Relaxed surfaces of VO8Na6 (P21/m)

Miller indices refer to the conventional cell with roughly a = 7.2 Å, b = 11.9 Å, c = 4.8 Å, beta = 89.6°. A slab's termination, or an adsorbate's site, needn't be the most stable one. Unless it was free, the lattice is the bulk crystal's, which may come from another functional.

A (120) slab (36 Na, 48 O and 6 V atoms, net moment 6 μB), relaxed in r2SCAN with the first 30 atoms held:
90
Lattice="4.8137 0 0 0.0763 19.1882 0 0 0 27.6599" pbc="T T F"
Na 1.195 2.001 11.953
Na 3.763 14.87 12.047
O 0.608 18.897 12.136
O 2.026 18.918 12.136
O 3.73 2.52 12.326
O 3.719 5.394 12.634
Na 1.203 6.095 12.634
Na 1.255 12.62 12.688
O 1.247 15.095 12.711
Na 1.276 9.513 12.932
O 1.567 3.872 13.295
V 3.265 3.874 13.297
Na 3.652 0.639 13.449
O 2.978 11.048 13.372
O 4.396 11.055 13.392
Na 1.314 18.19 14.211
O 0.57 7.775 14.268
O 1.988 7.781 14.288
V 1.701 14.955 14.363
O 3.399 14.957 14.365
Na 3.691 9.316 14.728
O 3.719 3.734 14.949
Na 3.711 6.21 14.971
Na 3.763 12.734 15.026
O 1.247 13.435 15.026
O 1.236 16.31 15.334
O 3.016 19.099 15.524
O 4.434 19.121 15.524
Na 1.203 3.959 15.613
Na 3.772 16.829 15.707
Na 1.061 15.404 7.113
O 3.604 15.672 7.463
O 4.697 12.121 7.808
O 0.835 13.066 7.766
Na 4.145 9.717 7.959
O 1.341 8.76 8.211
Na 1.23 6.433 8.318
Na 1.251 3.465 8.391
O 3.744 18.437 8.41
Na 1.179 19.073 8.472
O 2.931 4.955 8.721
O 4.384 4.96 8.729
V 3.243 16.83 8.692
O 1.536 16.876 8.759
Na 3.792 14.045 9.056
O 1.946 1.746 9.7
O 0.501 1.762 9.689
Na 1.312 11.992 9.675
V 1.774 8.718 9.874
O 3.475 8.779 9.906
Na 3.655 3.32 10.197
O 3.745 16.219 10.227
Na 3.623 0.239 10.478
Na 3.772 6.51 10.52
O 1.32 7.221 10.582
O 1.238 10.087 10.768
O 3.026 12.82 10.883
O 4.442 12.885 10.986
Na 1.161 16.768 11.034
Na 3.778 10.642 11.216
Na 1.188 8.188 16.444
Na 3.806 2.061 16.626
O 0.525 5.945 16.674
O 1.94 6.01 16.777
O 3.728 8.742 16.892
O 3.646 11.609 17.078
Na 1.194 12.319 17.14
Na 1.344 18.59 17.182
O 1.221 2.611 17.433
Na 1.312 15.509 17.463
O 1.492 10.051 17.754
V 3.192 10.111 17.786
Na 3.654 6.838 17.984
O 3.021 17.083 17.96
O 4.465 17.067 17.971
Na 1.174 4.785 18.604
O 3.43 1.954 18.901
O 0.582 13.87 18.931
O 2.035 13.874 18.939
V 1.723 1.999 18.968
O 1.223 0.392 19.25
Na 3.863 18.944 19.188
Na 3.736 12.396 19.341
Na 3.715 15.364 19.269
O 3.626 10.069 19.449
Na 0.822 9.112 19.701
O 4.131 5.764 19.894
O 0.269 6.708 19.852
O 1.362 3.158 20.197
Na 3.906 3.426 20.547

A (110) slab (24 Na, 32 O and 4 V atoms, net moment 4 μB), relaxed in r2SCAN with the first 23 atoms held:
60
Lattice="4.8137 0 0 0.0382 13.6314 0 0 0 28.2876" pbc="T T F"
Na 1.276 8.02 11.508
O 1.198 5.873 11.94
O 3.719 0.941 12.152
O 1.606 12.917 12.268
V 3.303 12.919 12.27
Na 1.203 1.603 12.385
Na 3.733 6.238 12.464
O 2.978 8.44 13.049
O 4.396 8.46 13.056
Na 1.276 4.725 13.806
O 3.757 12.236 13.781
O 0.57 2.641 14.485
O 1.988 2.641 14.506
Na 1.241 12.227 14.482
Na 3.711 0.931 14.627
Na 1.255 7.736 14.611
O 2.978 6.026 14.732
O 4.396 6.026 14.753
Na 3.763 10.071 14.756
Na 3.691 3.942 15.433
O 1.247 10.062 15.457
O 0.57 0.207 16.183
O 1.988 0.227 16.189
Na 1.203 0.546 7.286
O 2.895 1.823 8.145
O 0.518 12.209 8.142
O 4.351 1.832 8.208
O 1.916 12.232 8.198
Na 1.199 3.349 8.321
Na 3.576 10.56 8.667
O 1.209 5.536 9.065
Na 4.209 6.812 9.214
Na 3.648 13.531 9.165
O 0.366 9.145 9.766
O 1.83 9.396 9.871
Na 3.776 2.722 10.431
Na 1.176 11.585 10.362
V 1.723 4.943 10.58
O 3.422 5.062 10.569
O 1.331 3.273 10.73
O 3.736 11.98 10.86
Na 3.623 9.816 11.378
Na 1.235 2.443 16.74
Na 3.729 7.069 16.739
O 3.399 9.311 16.917
O 1.221 7.684 16.981
V 1.697 9.336 16.957
O 3.799 2.872 17.346
Na 3.706 0.729 17.731
Na 1.423 12.359 17.906
Na 1.161 5.997 18.44
O 1.278 10.208 18.379
O 3.698 5.512 18.461
O 1.57 3.8 18.576
V 3.278 3.859 18.674
Na 3.873 10.221 18.899
O 3.496 12.498 19.031
O 4.629 13.102 19.404
O 3.662 3.172 20.189
Na 1.066 2.858 20.499

A (230) slab (48 Na, 64 O and 8 V atoms, net moment 8 μB), relaxed in r2SCAN with the first 52 atoms held:
120
Lattice="4.8137 0 0 0.1145 32.3607 0 0 0 27.5956" pbc="T T F"
O 2.94 5.487 11.447
O 4.358 5.508 11.45
O 3.719 9.354 11.414
Na 3.711 11.801 11.784
Na 3.691 14.911 11.979
O 3.795 30.32 12.05
Na 1.203 9.483 12.104
Na 1.28 31.014 12.148
Na 3.729 25.498 12.189
V 1.701 20.545 12.409
O 3.399 20.547 12.411
O 1.644 28.72 12.49
V 3.341 28.722 12.492
Na 1.314 23.77 12.713
Na 3.725 7.424 12.798
Na 3.763 18.253 12.754
Na 1.238 1.995 12.923
O 1.247 18.947 12.852
Na 1.217 5.106 13.118
O 1.209 7.553 13.487
O 0.57 11.398 13.452
O 1.988 11.419 13.455
O 2.94 3.454 13.574
O 4.358 3.457 13.595
Na 1.233 13.693 13.593
O 1.236 21.75 13.561
O 0.532 0.087 14.001
O 1.95 0.091 14.022
O 3.769 14.155 14.034
Na 3.772 22.212 14.003
O 3.016 24.486 14.141
O 4.434 24.507 14.144
O 3.795 28.352 14.108
Na 3.787 30.799 14.478
Na 3.652 1.549 14.673
O 3.757 16.958 14.744
Na 1.241 17.652 14.842
Na 1.28 28.481 14.798
Na 3.691 12.135 14.883
V 1.663 7.183 15.103
O 3.361 7.185 15.105
O 1.606 15.358 15.184
V 3.303 15.36 15.186
Na 3.725 4.891 15.448
Na 1.276 10.407 15.407
O 1.209 5.585 15.546
Na 3.801 26.422 15.492
Na 1.314 20.994 15.617
Na 1.294 24.104 15.812
O 0.647 30.397 16.146
O 2.064 30.418 16.149
O 1.285 26.551 16.181
Na 1.329 28.951 7.343
Na 1.339 31.88 7.845
Na 4.168 2.847 8.001
O 3.023 30.37 7.954
O 4.482 30.396 8.017
O 1.322 1.817 8.108
Na 1.052 8.425 8.126
O 0.12 5.162 8.175
O 1.132 6.061 8.311
O 3.64 8.569 8.585
O 0.598 27.199 8.576
O 1.998 27.224 8.626
Na 3.731 28.687 9.323
Na 3.533 6.546 9.412
Na 3.673 25.697 9.391
O 3.709 11.348 9.459
V 1.755 1.541 9.744
Na 1.151 11.952 9.68
O 3.455 1.629 9.786
V 3.246 9.742 9.8
O 1.538 9.762 9.847
Na 3.886 31.668 10.033
Na 1.228 4.796 10.145
O 1.437 32.307 10.207
Na 1.279 15.443 10.299
Na 1.213 18.428 10.594
Na 4.076 21.907 10.667
O 1.197 2.745 10.844
O 4.393 16.834 10.814
O 2.94 16.864 10.849
O 1.23 20.844 10.79
O 0.504 24.606 10.773
O 1.967 24.769 10.826
Na 1.256 27.028 10.875
O 0.556 13.52 11.299
O 1.992 13.507 11.297
O 3.787 27.528 11.295
Na 3.721 3.251 11.389
Na 1.2 0.339 16.251
O 1.252 8.39 16.272
O 3.011 22.393 16.283
O 4.447 22.376 16.282
O 4.001 10.919 16.713
O 2.059 19.041 16.747
O 3.768 0.881 16.757
Na 3.843 8.57 16.785
O 0.147 11.887 16.788
O 3.744 15.074 16.818
O 0.606 19.066 16.78
Na 0.941 14.13 17.005
Na 3.776 17.489 17
Na 1.15 4.171 17.291
Na 3.723 20.463 17.295
O 3.682 3.681 17.398
Na 3.784 31.215 17.567
O 1.544 2.022 17.801
V 1.741 26.118 17.796
O 3.45 26.105 17.753
V 3.252 2.089 17.889
Na 3.843 23.921 17.908
O 1.283 24.504 18.109
Na 1.471 29.248 18.121
O 1.319 27.246 19.029
O 3.555 29.637 19.197
O 4.687 30.306 19.439
O 3.633 1.667 19.498
Na 3.918 27.369 19.527
Na 1.038 1.403 19.855
